Relaxed crystal structures

LaMnRuO6 (P4/nmm), relaxed in r2SCAN:
{"group": "P4/nmm", "origin": 2, "cell": {"a": 5.368, "c": 7.644}, "sites": [["La", "2a", 0.75, 0.25, 0], ["Mn", "2c", 0.25, 0.25, 0.2661], ["Ru", "2c", 0.25, 0.25, 0.7297], ["O", "2c", 0.25, 0.25, -0.0005], ["O", "2c", 0.25, 0.25, 0.4935], ["O", "8j", 0.0034, 0.0034, 0.2307]]}

MnTcO4 (Cmmm), relaxed in r2SCAN:
{"group": "Cmmm", "cell": {"a": 6.476, "b": 6.403, "c": 2.921}, "sites": [["Mn", "2a", 0, 0, 0], ["Tc", "2c", 0.5, 0, 0.5], ["O", "4g", 0.2932, 0, 0], ["O", "4j", 0, 0.189, 0.5]]}

MnTcO4 (P2/c), relaxed in r2SCAN:
{"group": "P2/c", "cell": {"a": 4.455, "b": 5.458, "c": 4.893, "beta": 90.12}, "sites": [["Tc", "2e", 0, 0.1436, 0.25], ["Mn", "2f", 0.5, 0.6365, 0.25], ["O", "4g", 0.2445, 0.1284, 0.9121], ["O", "4g", 0.274, 0.3852, 0.4264]]}

MnTcO4 (Pnc2), relaxed in r2SCAN:
{"group": "Pnc2", "cell": {"a": 4.976, "b": 4.378, "c": 5.484}, "sites": [["Tc", "2a", 0, 0, 0.145], ["Mn", "2b", 0.5, 0, 0.8546], ["O", "4c", 0.6607, 0.2387, 0.1125], ["O", "4c", 0.819, 0.7731, 0.8794]]}

La2CoMnO6 (P21/c), relaxed in r2SCAN:
{"group": "P2_1/n", "cell": {"a": 5.503, "b": 5.494, "c": 7.75, "beta": 90.22}, "sites": [["La", "4e", 0.9947, 0.0272, 0.2502], ["Co", "2c", 0, 0.5, 0], ["Mn", "2b", 0.5, 0, 0], ["O", "4e", 0.067, 0.4921, 0.2582], ["O", "4e", 0.7144, 0.2686, 0.036], ["O", "4e", 0.7328, 0.2833, 0.4645]]}
